Relaxed structures: I-43d Y2C3(100) on P63/mmc Mg(0001)

2 cells of Y2C3(100) on 15 of Mg(0001), with [01-1] along [7-5-20]; the film is strained by −0.7% and −4.5% in the plane and +2.7% along its normal. The learned potential PET-MAD placed the film on the substrate, for up to three pairs of terminations. DFT then relaxed up to 6 Å on each side of the interface, with the rest of the substrate held and the rest of the film rigid, and the same atoms of each slab alone.

The interface (72 C, 75 Mg and 48 Y atoms), relaxed in r2SCAN+rVV10:
195
Lattice="-3.1418 10.8834 0 -10.9962 -2.7208 0 0 0 38.4" pbc="T T F"
Mg -9.425 -1.814 6.71
Mg -10.996 0.907 6.71
Mg -7.854 0.907 6.71
Mg -4.712 0.907 6.71
Mg -1.571 0.907 6.71
Mg -12.567 3.628 6.71
Mg -9.425 3.628 6.71
Mg -6.283 3.628 6.71
Mg -3.142 3.628 6.71
Mg -10.996 6.349 6.71
Mg -7.854 6.349 6.71
Mg -4.713 6.349 6.71
Mg -9.425 9.07 6.71
Mg -6.283 9.07 6.71
Mg -3.142 9.07 6.71
Mg -10.995 -0.908 9.327
Mg -7.853 -0.908 9.327
Mg -4.711 -0.908 9.327
Mg -9.424 1.813 9.327
Mg -6.282 1.813 9.327
Mg -3.14 1.813 9.327
Mg -10.995 4.534 9.327
Mg -7.853 4.534 9.327
Mg -4.711 4.534 9.327
Mg -1.57 4.534 9.327
Mg -12.566 7.255 9.327
Mg -9.424 7.255 9.327
Mg -6.282 7.255 9.327
Mg -3.14 7.255 9.327
Mg -4.711 9.975 9.327
Mg -9.425 -1.814 11.924
Mg -10.996 0.907 11.924
Mg -7.854 0.907 11.924
Mg -4.713 0.907 11.924
Mg -1.571 0.907 11.924
Mg -12.567 3.628 11.924
Mg -9.425 3.628 11.924
Mg -6.283 3.628 11.924
Mg -3.142 3.628 11.924
Mg -10.996 6.349 11.924
Mg -7.854 6.349 11.924
Mg -4.713 6.349 11.924
Mg -9.425 9.07 11.924
Mg -6.283 9.069 11.924
Mg -3.142 9.069 11.924
Mg -7.933 -0.862 14.318
Mg -9.372 7.155 14.321
Mg -4.704 4.534 14.429
Mg -9.449 1.84 14.507
Mg -6.258 1.846 14.466
Mg -3.133 1.793 14.513
Mg -10.943 4.578 14.519
Mg -1.565 4.581 14.542
Mg -3.174 7.307 14.466
Mg -4.769 10.004 14.512
Mg -4.799 -0.907 14.562
Mg -7.767 4.511 14.621
Mg -6.312 7.279 14.565
Mg -11.008 -0.92 14.714
Mg -12.456 7.286 14.803
Mg -9.924 8.722 16.6
Mg -7.745 0.847 16.846
Mg -3.224 3.599 16.966
Mg -12.564 3.931 16.95
Mg -4.755 0.941 17.13
Mg -9.455 3.64 17.102
Mg -4.938 6.062 17.052
Mg -3.323 9.151 17.061
Mg -8.104 6.343 17.183
Mg -1.687 0.888 17.281
Mg -6.681 9.036 17.256
Mg -11.164 1.058 17.374
Mg -9.571 -1.638 17.802
Mg -11.127 6.558 18.47
Mg -6.71 3.757 18.583
C -6.455 1.31 18.844
C -2.479 7.959 18.794
C -12.291 4.746 19.161
C -5.292 0.881 19.298
C -11.133 1.767 19.4
C -7.165 8.69 19.356
Y -6.367 -1.331 19.51
Y -8.788 1.24 19.633
Y -2.517 5.391 19.604
Y -4.806 8.021 19.576
Y -3.343 0.15 20.474
Y -10.358 4.193 20.502
C -11.182 1.958 20.726
Y -0.897 2.366 20.659
Y -7.992 6.453 20.693
C -10.561 6.739 20.748
C -7.157 8.692 20.697
C -7.677 3.983 20.798
C -0.715 -0.03 20.878
C -3.374 2.516 20.945
C -4.291 9.711 21.347
C -7.571 -0.129 21.429
C -8.245 2.933 21.419
C -3.047 3.698 21.379
C -3.674 6.674 21.416
C -10.052 7.787 21.383
Y -6.082 1.718 21.543
Y -13.123 5.769 21.486
Y -9.109 -1.978 21.623
Y -5.217 4.84 21.676
Y -8.784 9.242 22.749
C -7.614 -0.135 22.792
C -4.496 0.443 22.84
Y -9.527 1.438 22.778
C -11.558 4.538 22.796
Y -1.702 5.168 22.762
C -3.686 6.676 22.781
Y -5.611 8.232 22.766
C -10.664 -0.662 22.901
C -6.762 6.146 22.915
C -3.397 -0.204 23.22
C -0.792 2.728 23.227
C -10.468 3.907 23.235
C -7.9 6.801 23.236
C -12.705 7.362 23.543
Y -3.287 2.391 23.637
C -5.618 3.307 23.551
Y -10.365 6.491 23.622
Y -0.871 0.108 23.654
Y -7.95 4.191 23.659
Y -6.45 1.029 24.833
Y -2.523 7.832 24.833
Y -8.695 -1.28 24.86
C -5.62 3.28 24.91
Y -4.768 5.522 24.86
C -12.689 7.362 24.91
C -6.006 -1.48 25.183
C -9.182 1.203 25.207
C -2.079 5.323 25.183
C -5.254 8.005 25.207
C -8.49 2.274 25.548
C -4.563 9.076 25.548
C -2.743 4.252 25.575
C -9.812 8.333 25.575
C -2.038 1.202 25.682
C -9.107 5.283 25.682
Y -3.612 -0.609 25.786
Y -11.559 0.364 25.783
Y -10.681 3.472 25.786
Y -7.632 7.167 25.783
Y -4.082 2.802 26.862
Y -11.151 6.883 26.862
C -2.087 1.274 27.032
Y -7.239 3.765 26.981
C -9.156 5.355 27.032
Y -3.312 10.567 26.981
C -5.181 0.69 27.075
C -12.25 4.772 27.075
C -8.854 -1.528 27.396
C -6.27 1.389 27.441
C -4.927 5.274 27.396
C -13.339 5.47 27.441
Y -6.377 -1.278 27.743
C -10.05 -0.971 27.681
Y -2.45 5.524 27.743
C -6.122 5.831 27.681
Y -8.811 1.103 27.909
C -11.149 1.901 27.876
Y -4.884 7.905 27.909
C -7.221 8.704 27.876
Y -3.367 0.137 28.959
Y -1 2.401 28.964
Y -10.436 4.219 28.959
Y -8.069 6.483 28.964
C -11.347 2.017 29.249
C -7.42 8.819 29.249
C -8.312 3.111 29.318
C -4.385 9.913 29.318
C -3.733 2.753 29.358
C -10.802 6.834 29.358
C -7.224 -0.344 29.695
C -7.371 3.975 29.744
C -3.297 6.458 29.695
C -3.444 10.777 29.744
Y -9.126 -1.853 29.849
Y -5.199 4.949 29.849
Y -6.144 1.82 29.872
Y -13.213 5.901 29.872
C -3.135 3.447 30.263
C -10.204 7.528 30.263
C -8.032 0.278 30.561
C -4.105 7.08 30.561
Y -1.794 5.25 31.067
Y -8.863 9.331 31.067
Y -9.446 1.962 31.179
Y -5.519 8.764 31.179
C -4.567 0.64 31.323
C -11.636 4.721 31.323
C -3.68 -0.153 31.73
C -10.749 3.928 31.73

The strained slab of I-43d Y2C3(100) alone (72 C and 48 Y atoms), relaxed in r2SCAN+rVV10:
120
Lattice="-3.1418 10.8834 0 -10.9962 -2.7208 0 0 0 25.92" pbc="T T F"
C -6.432 1.082 6.58
C -2.503 7.885 6.579
C -5.227 0.846 6.886
C -12.296 4.927 6.885
C -11.136 1.786 7.067
C -7.208 8.587 7.067
Y -6.271 -1.37 7.22
Y -2.34 5.431 7.219
Y -8.793 1.178 7.254
Y -4.863 7.977 7.256
Y -3.312 0.155 8.332
Y -10.381 4.236 8.332
C -11.122 1.931 8.397
C -7.192 8.732 8.396
Y -0.889 2.39 8.524
Y -7.958 6.47 8.525
C -0.723 0.006 8.576
C -3.38 2.497 8.64
C -7.793 4.087 8.577
C -10.449 6.578 8.641
C -3.061 3.736 8.944
C -10.13 7.816 8.947
C -8.209 2.89 8.952
C -4.281 9.693 8.952
C -7.646 -0.097 9.083
C -3.725 6.71 9.082
Y -6.084 1.665 9.248
Y -13.153 5.747 9.248
Y -9.152 -1.951 9.35
Y -5.225 4.85 9.349
Y -9.534 1.436 10.449
Y -1.733 5.159 10.436
C -3.695 6.663 10.45
Y -5.606 8.238 10.448
Y -8.802 9.24 10.437
C -7.623 -0.139 10.45
C -4.523 0.428 10.655
C -11.592 4.509 10.655
C -10.675 -0.659 10.75
C -6.747 6.143 10.751
C -3.396 -0.245 10.909
C -0.812 2.783 10.945
C -10.465 3.836 10.909
C -7.881 6.863 10.945
C -5.643 3.286 11.225
C -12.713 7.366 11.225
Y -0.882 0.089 11.328
Y -3.317 2.408 11.303
Y -7.951 4.17 11.327
Y -10.386 6.489 11.303
Y -8.709 -1.287 12.539
Y -6.465 1.023 12.512
Y -4.782 5.515 12.539
Y -2.537 7.825 12.512
C -5.634 3.274 12.59
C -12.703 7.355 12.59
C -6.021 -1.486 12.863
C -9.196 1.196 12.886
C -2.093 5.316 12.863
C -5.269 7.998 12.886
C -8.504 2.267 13.228
C -4.577 9.069 13.228
C -2.757 4.245 13.255
C -9.826 8.326 13.255
C -2.053 1.195 13.362
C -9.122 5.276 13.362
Y -3.626 -0.616 13.466
Y -11.573 0.358 13.463
Y -10.695 3.466 13.466
Y -7.646 7.16 13.463
Y -4.096 2.795 14.541
Y -11.165 6.877 14.541
C -2.101 1.267 14.711
Y -7.254 3.759 14.661
C -9.17 5.348 14.711
Y -3.326 10.561 14.661
C -5.195 0.684 14.755
C -12.264 4.765 14.755
C -8.868 -1.535 15.076
C -6.285 1.382 15.12
C -4.941 5.268 15.076
C -13.354 5.464 15.12
Y -6.391 -1.285 15.422
C -10.064 -0.977 15.361
Y -2.464 5.517 15.422
C -6.137 5.825 15.361
Y -8.825 1.096 15.589
C -11.163 1.895 15.556
Y -4.898 7.898 15.589
C -7.236 8.697 15.556
Y -3.381 0.131 16.638
Y -1.014 2.395 16.643
Y -10.45 4.212 16.638
Y -8.083 6.476 16.643
C -11.361 2.01 16.929
C -7.434 8.812 16.929
C -3.747 2.746 17.038
C -8.327 3.104 16.998
C -10.816 6.828 17.038
C -4.399 9.906 16.998
C -7.239 -0.35 17.374
C -7.385 3.969 17.424
C -3.312 6.452 17.374
C -3.458 10.771 17.424
Y -9.14 -1.859 17.528
Y -5.213 4.943 17.528
Y -6.158 1.813 17.551
Y -13.227 5.894 17.551
C -3.149 3.44 17.942
C -10.218 7.521 17.942
C -8.046 0.271 18.241
C -4.119 7.073 18.241
Y -1.808 5.243 18.747
Y -8.877 9.324 18.747
Y -9.46 1.955 18.858
Y -5.533 8.757 18.858
C -4.581 0.633 19.002
C -11.65 4.714 19.002
C -3.694 -0.16 19.41
C -10.763 3.922 19.41

The interface (72 C, 75 Mg and 48 Y atoms), relaxed in r2SCAN+rVV10:
195
Lattice="-3.1418 10.8834 0 -10.9962 -2.7208 0 0 0 38.4" pbc="T T F"
Mg -9.425 -1.814 6.748
Mg -10.996 0.907 6.748
Mg -7.854 0.907 6.748
Mg -4.712 0.907 6.748
Mg -1.571 0.907 6.748
Mg -12.567 3.628 6.748
Mg -9.425 3.628 6.748
Mg -6.283 3.628 6.748
Mg -3.142 3.628 6.748
Mg -10.996 6.349 6.748
Mg -7.854 6.349 6.748
Mg -4.713 6.349 6.748
Mg -9.425 9.07 6.748
Mg -6.283 9.07 6.748
Mg -3.142 9.07 6.748
Mg -10.995 -0.908 9.365
Mg -7.853 -0.908 9.365
Mg -4.711 -0.908 9.365
Mg -9.424 1.813 9.365
Mg -6.282 1.813 9.365
Mg -3.14 1.813 9.365
Mg -10.995 4.534 9.365
Mg -7.853 4.534 9.365
Mg -4.711 4.534 9.365
Mg -1.57 4.534 9.365
Mg -12.566 7.255 9.365
Mg -9.424 7.255 9.365
Mg -6.282 7.255 9.365
Mg -3.14 7.255 9.365
Mg -4.711 9.975 9.365
Mg -9.425 -1.814 11.962
Mg -10.996 0.907 11.962
Mg -7.854 0.907 11.962
Mg -4.713 0.907 11.962
Mg -1.571 0.907 11.962
Mg -12.567 3.628 11.962
Mg -9.425 3.628 11.962
Mg -6.283 3.628 11.962
Mg -3.142 3.628 11.962
Mg -10.996 6.349 11.962
Mg -7.854 6.349 11.962
Mg -4.713 6.349 11.962
Mg -9.425 9.07 11.962
Mg -6.283 9.069 11.962
Mg -3.142 9.069 11.962
Mg -6.304 1.848 14.315
Mg -7.875 -1.012 14.437
Mg -3.11 1.804 14.446
Mg -3.189 7.289 14.428
Mg -4.671 4.485 14.472
Mg -12.55 7.209 14.55
Mg -6.344 7.327 14.523
Mg -9.435 1.817 14.618
Mg -1.569 4.439 14.618
Mg -10.933 4.509 14.566
Mg -9.397 7.275 14.644
Mg -4.76 10.014 14.612
Mg -10.934 -0.946 14.749
Mg -7.772 4.555 14.705
Mg -4.833 -0.76 14.938
Mg -7.553 0.726 16.707
Mg -12.776 3.685 16.839
Mg -4.779 6.196 16.836
Mg -4.867 2.299 16.861
Mg -10.986 6.294 17.144
Mg -3.066 9.28 17.146
Mg -1.776 1.202 17.226
Mg -7.869 6.403 17.299
Mg -6.273 9.094 17.331
Mg -10.837 1.173 17.513
Mg -9.141 3.579 17.47
Mg -9.625 8.978 17.778
Mg -9.669 -1.758 18.452
Mg -2.964 3.85 18.686
Mg -6.073 4.33 18.809
C -9.979 2.591 19.321
C -6.066 9.457 19.407
Y -4.625 0.361 19.53
Y -8.127 1.105 19.646
Y -4.322 7.639 19.624
Y -11.764 4.207 19.672
Y -1.315 0.413 20.686
C -10.007 2.674 20.713
Y -7.603 7.659 20.713
C -5.952 9.437 20.747
C -10.003 -1.329 20.823
Y -11.457 0.807 20.792
Y -8.465 4.495 20.794
C -2.753 2.601 20.859
C -6.203 5.47 20.903
C -9.78 6.644 20.99
C -10.627 5.689 21.317
C -9.298 -0.331 21.399
C -6.305 0.607 21.392
C -3.458 1.603 21.402
C -5.453 6.449 21.437
C -2.574 7.441 21.395
Y -7.24 -1.599 21.619
Y -12.67 6.962 21.605
Y -5.578 2.871 21.702
Y -3.339 5.185 21.723
Y -4.102 -0.274 22.783
C -6.394 0.644 22.76
Y -8.714 1.536 22.784
Y -11.191 3.773 22.799
C -2.488 7.457 22.761
Y -4.811 8.35 22.771
C -3.547 10.382 22.904
C -7.489 3.569 22.999
C -1.432 4.478 23.022
C -8.504 8.584 22.965
C -1.528 0.135 23.268
C -11.271 1.11 23.3
C -8.656 4.183 23.285
C -7.368 7.947 23.292
C -4.468 4.046 23.621
C -11.54 8.095 23.567
Y -10.308 -1.202 23.656
Y -2.506 2.453 23.68
Y -6.41 5.6 23.667
Y -9.587 6.542 23.667
Y -6.878 -0.94 24.889
Y -5.98 2.15 24.891
Y -2.949 5.86 24.913
Y -13.044 6.228 24.86
C -11.495 8.072 24.927
C -4.429 3.987 24.975
C -4.487 -0.115 25.241
C -8.398 1.294 25.218
C -11.556 3.967 25.241
C -4.471 8.096 25.218
C -8.993 0.184 25.61
C -3.906 1.02 25.583
C -10.975 5.101 25.583
C -5.066 6.986 25.61
C -0.991 1.99 25.717
C -8.06 6.071 25.717
Y -1.772 -0.278 25.82
Y -11.094 1.489 25.818
Y -8.841 3.803 25.82
Y -7.167 8.291 25.818
Y -3.228 2.912 26.89
Y -10.297 6.993 26.89
Y -9.611 -1.664 26.985
Y -5.684 5.138 26.985
C -0.922 1.923 27.069
C -6.932 3.093 27.108
C -7.991 6.004 27.069
C -3.005 9.895 27.108
C -7.002 -1.166 27.401
C -1.95 4.875 27.443
C -3.075 5.636 27.401
C -9.018 8.956 27.443
C -5.855 2.432 27.524
C -12.924 6.513 27.524
Y -8.04 1.012 27.796
Y -4.113 7.814 27.796
Y -4.838 0.181 27.909
C -9.897 2.738 27.891
Y -11.907 4.262 27.909
C -5.97 9.54 27.891
Y -11.471 0.811 28.96
Y -7.544 7.613 28.96
Y -1.404 0.439 29.177
C -10.204 2.809 29.205
Y -8.473 4.521 29.177
C -6.277 9.612 29.205
C -9.345 -0.416 29.278
C -3.102 2.454 29.326
C -5.418 6.386 29.278
C -10.171 6.535 29.326
C -9.718 -1.645 29.631
C -5.791 5.157 29.631
Y -3.279 5.004 29.762
Y -10.348 9.085 29.762
C -6.25 0.4 29.99
Y -5.672 2.777 30.015
Y -12.741 6.859 30.015
C -2.323 7.202 29.99
C -3.486 1.555 30.171
C -10.555 5.636 30.171
C -6.579 0.364 31.249
Y -8.88 1.105 31.206
C -1.436 4.144 31.219
C -2.652 7.166 31.249
Y -4.953 7.907 31.206
C -8.505 8.225 31.219
Y -4.121 -0.448 31.264
C -7.641 3.308 31.288
Y -11.19 3.633 31.264
C -3.714 10.11 31.288
C -11.288 1.086 31.621
C -7.361 7.888 31.621
C -8.803 3.514 31.735
C -4.875 10.316 31.735

The interface (72 C, 75 Mg and 48 Y atoms), relaxed in r2SCAN+rVV10:
195
Lattice="-3.1418 10.8834 0 -10.9962 -2.7208 0 0 0 38.4" pbc="T T F"
Mg -9.425 -1.814 6.908
Mg -10.996 0.907 6.908
Mg -7.854 0.907 6.908
Mg -4.712 0.907 6.908
Mg -1.571 0.907 6.908
Mg -12.567 3.628 6.908
Mg -9.425 3.628 6.908
Mg -6.283 3.628 6.908
Mg -3.142 3.628 6.908
Mg -10.996 6.349 6.908
Mg -7.854 6.349 6.908
Mg -4.713 6.349 6.908
Mg -9.425 9.07 6.908
Mg -6.283 9.07 6.908
Mg -3.142 9.07 6.908
Mg -10.995 -0.908 9.524
Mg -7.853 -0.908 9.524
Mg -4.711 -0.908 9.524
Mg -9.424 1.813 9.524
Mg -6.282 1.813 9.524
Mg -3.14 1.813 9.524
Mg -10.995 4.534 9.524
Mg -7.853 4.534 9.524
Mg -4.711 4.534 9.524
Mg -1.57 4.534 9.524
Mg -12.566 7.255 9.524
Mg -9.424 7.255 9.524
Mg -6.282 7.255 9.524
Mg -3.14 7.255 9.524
Mg -4.711 9.975 9.524
Mg -9.425 -1.814 12.121
Mg -10.996 0.907 12.121
Mg -7.854 0.907 12.121
Mg -4.713 0.907 12.121
Mg -1.571 0.907 12.121
Mg -12.567 3.628 12.121
Mg -9.425 3.628 12.121
Mg -6.283 3.628 12.121
Mg -3.142 3.628 12.121
Mg -10.996 6.349 12.121
Mg -7.854 6.349 12.121
Mg -4.713 6.349 12.121
Mg -9.425 9.07 12.121
Mg -6.283 9.069 12.121
Mg -3.142 9.069 12.121
Mg -7.827 -0.983 14.624
Mg -9.489 1.844 14.627
Mg -3.088 1.83 14.59
Mg -6.314 1.867 14.561
Mg -12.529 7.234 14.627
Mg -1.566 4.446 14.71
Mg -3.172 7.237 14.671
Mg -4.736 10.002 14.73
Mg -10.908 -0.959 14.807
Mg -4.689 -0.867 14.76
Mg -11.019 4.525 14.765
Mg -7.904 4.559 14.772
Mg -9.397 7.254 14.77
Mg -6.3 7.262 14.764
Mg -4.676 4.486 14.913
Mg -7.927 0.803 16.855
Mg -4.755 1.307 16.985
Mg -12.737 3.455 17.139
Mg -3.049 9.285 17.101
Mg -1.675 1.041 17.328
Mg -11.045 6.399 17.31
Mg -10.983 0.855 17.371
Mg -6.506 3.704 17.391
Mg -4.723 6.393 17.375
Mg -9.326 9.183 17.368
Mg -7.908 6.416 17.452
Mg -9.544 3.561 17.599
Mg -6.213 9.214 17.608
Mg -9.451 -1.39 18.89
Mg -3.097 3.323 18.903
C -12.686 6.715 19.031
C -2.993 6.07 19.122
C -5.457 2.64 19.242
C -7.135 -0.908 19.372
C -2.021 5.231 19.447
C -13.629 7.554 19.434
C -6.42 3.43 19.632
C -9.781 3.047 19.71
C -9.239 9.251 19.662
C -5.909 9.723 19.709
Y -4.601 0.425 19.889
Y -7.927 1.405 19.853
Y -11.669 4.606 19.861
Y -3.99 8.184 19.865
Y -1.107 0.692 20.791
Y -11.407 1.221 20.838
Y -8.127 4.747 20.801
Y -7.491 8.005 20.896
C -5.837 9.772 21.049
C -9.94 -0.877 21.142
C -2.65 2.796 21.124
C -9.763 2.979 21.052
C -6.076 5.92 21.25
C -9.545 6.836 21.284
C -9.196 0.053 21.713
C -3.307 1.824 21.73
C -10.417 5.958 21.655
C -5.231 6.811 21.663
C -6.24 0.936 21.8
Y -12.523 7.271 21.848
C -2.319 7.753 21.756
Y -7.1 -1.264 21.948
Y -5.404 3.164 21.905
Y -3.135 5.527 21.859
Y -3.95 0.022 23.106
Y -8.566 1.893 23.061
Y -11.035 4.104 23.096
C -2.315 7.806 23.11
Y -4.631 8.694 23.063
C -3.398 10.722 23.121
C -6.247 0.998 23.151
C -12.269 2.082 23.165
C -7.312 3.909 23.166
C -8.344 8.889 23.259
C -11.147 1.431 23.523
C -7.196 8.247 23.53
C -1.349 0.462 23.563
C -8.414 4.534 23.565
Y -10.177 -0.874 23.933
C -4.307 4.357 23.875
Y -6.234 5.926 23.95
C -11.406 8.417 23.875
Y -2.342 2.782 23.956
Y -9.421 6.863 23.978
Y -6.73 -0.601 25.188
Y -5.853 2.497 25.16
C -4.319 4.342 25.238
Y -2.803 6.201 25.188
Y -12.922 6.579 25.16
C -11.388 8.424 25.238
C -4.337 0.219 25.535
C -8.247 1.628 25.511
C -11.406 4.3 25.535
C -4.32 8.43 25.511
C -8.843 0.517 25.903
C -3.755 1.354 25.876
C -10.824 5.435 25.876
C -4.915 7.319 25.903
Y -10.925 1.813 26.028
C -0.87 2.355 25.993
C -7.939 6.436 25.993
Y -6.998 8.615 26.028
Y -1.604 0.069 26.171
Y -8.673 4.15 26.171
Y -3.066 3.215 27.207
Y -10.135 7.297 27.207
Y -9.421 -1.321 27.265
C -0.755 2.284 27.344
Y -5.494 5.481 27.265
C -7.823 6.366 27.344
C -6.713 3.439 27.397
C -13.782 7.521 27.397
C -6.957 -0.865 27.678
C -1.859 5.225 27.716
C -3.03 5.937 27.678
C -8.928 9.307 27.716
C -5.637 2.765 27.835
C -12.706 6.846 27.835
Y -4.673 0.445 28.102
Y -7.869 1.449 28.088
Y -11.742 4.526 28.102
Y -3.942 8.251 28.088
C -9.707 3.155 28.314
C -5.78 9.957 28.314
Y -11.3 1.246 29.128
Y -7.373 8.048 29.128
Y -1.006 0.803 29.374
Y -8.075 4.884 29.374
C -9.437 2.787 29.645
C -5.51 9.589 29.645
C -2.667 2.903 29.857
C -9.736 6.984 29.857
Y -7.105 -1.473 29.971
C -9.81 -0.469 29.962
Y -3.178 5.33 29.971
C -5.883 6.333 29.962
C -9.551 -1.741 30.214
C -6.692 0.886 30.156
C -5.624 5.061 30.214
C -2.765 7.688 30.156
Y -5.211 2.774 30.303
Y -12.28 6.856 30.303
C -2.908 1.842 30.607
C -9.977 5.924 30.607
C -5.612 0.325 30.75
C -12.681 4.406 30.75
Y -8.706 1.332 31.254
Y -4.778 8.134 31.254
Y -3.586 -0.115 31.586
Y -10.655 3.966 31.586

The strained slab of I-43d Y2C3(100) alone (72 C and 48 Y atoms), relaxed in r2SCAN+rVV10:
120
Lattice="-3.1418 10.8834 0 -10.9962 -2.7208 0 0 0 25.6" pbc="T T F"
C -6.766 -0.663 6.643
C -5.683 2.628 6.632
C -2.839 6.139 6.643
C -12.752 6.709 6.632
C -6.521 3.517 6.949
C -13.59 7.599 6.949
C -1.987 5.267 6.974
C -9.056 9.348 6.974
C -9.746 3.053 7.074
C -5.819 9.855 7.074
Y -4.558 0.533 7.201
Y -7.894 1.441 7.182
Y -11.627 4.614 7.201
Y -3.967 8.243 7.182
Y -1.044 0.736 8.359
Y -11.381 1.268 8.407
C -9.733 3.027 8.388
Y -8.113 4.817 8.359
Y -7.454 8.07 8.407
C -5.805 9.829 8.388
C -10.003 -0.826 8.649
C -6.075 5.976 8.649
C -2.43 2.825 8.675
C -9.499 6.907 8.675
C -9.099 0.057 8.981
C -3.33 1.938 8.992
C -10.399 6.019 8.992
C -5.172 6.859 8.981
C -6.199 0.983 9.174
C -2.272 7.785 9.174
Y -7.024 -1.224 9.293
Y -5.415 3.224 9.271
Y -3.097 5.578 9.293
Y -12.484 7.305 9.271
Y -3.913 0.099 10.492
C -6.2 1.047 10.519
Y -8.528 1.91 10.453
Y -10.982 4.18 10.492
C -2.273 7.849 10.519
Y -4.601 8.712 10.453
C -7.284 3.924 10.637
C -3.357 10.726 10.637
C -12.224 2.16 10.703
C -8.297 8.962 10.703
C -1.357 0.472 10.95
C -11.05 1.526 10.927
C -8.426 4.553 10.95
C -7.122 8.329 10.927
Y -10.122 -0.843 11.316
Y -2.321 2.845 11.346
C -4.276 4.405 11.257
Y -6.194 5.959 11.316
Y -9.39 6.926 11.346
C -11.345 8.487 11.257
Y -5.812 2.544 12.544
Y -12.881 6.625 12.544
Y -6.69 -0.555 12.571
C -4.278 4.388 12.621
Y -2.763 6.247 12.571
C -11.347 8.47 12.621
C -4.296 0.265 12.918
C -8.207 1.674 12.894
C -11.365 4.346 12.918
C -4.279 8.476 12.894
C -8.802 0.563 13.287
C -3.714 1.4 13.259
C -10.783 5.481 13.259
C -4.875 7.365 13.287
Y -10.885 1.859 13.412
C -0.829 2.401 13.377
C -7.898 6.482 13.377
Y -6.957 8.661 13.412
Y -1.563 0.115 13.555
Y -8.632 4.196 13.555
Y -9.381 -1.275 14.648
Y -3.026 3.261 14.59
Y -5.454 5.527 14.648
Y -10.094 7.343 14.59
C -0.714 2.331 14.728
C -7.783 6.412 14.728
C -6.672 3.486 14.78
C -13.741 7.567 14.78
C -6.917 -0.819 15.061
C -1.818 5.271 15.099
C -2.989 5.983 15.061
C -8.887 9.353 15.099
C -5.597 2.811 15.218
C -12.666 6.893 15.218
Y -4.632 0.491 15.485
Y -7.829 1.495 15.471
Y -11.701 4.573 15.485
Y -3.901 8.298 15.471
C -9.667 3.201 15.698
C -5.739 10.003 15.698
Y -11.26 1.292 16.511
Y -7.332 8.094 16.511
Y -0.965 0.849 16.757
Y -8.034 4.93 16.757
C -9.396 2.833 17.028
C -5.469 9.635 17.028
C -2.627 2.949 17.241
C -9.696 7.031 17.241
C -9.769 -0.422 17.345
C -5.842 6.38 17.345
Y -7.064 -1.426 17.354
Y -3.137 5.376 17.354
C -6.651 0.932 17.54
C -2.724 7.734 17.54
C -9.51 -1.695 17.598
C -5.583 5.107 17.598
Y -5.17 2.821 17.686
Y -12.239 6.902 17.686
C -2.867 1.889 17.99
C -9.936 5.97 17.99
C -5.571 0.371 18.133
C -12.64 4.452 18.133
Y -8.665 1.378 18.637
Y -4.738 8.18 18.637
Y -3.546 -0.069 18.97
Y -10.614 4.013 18.97
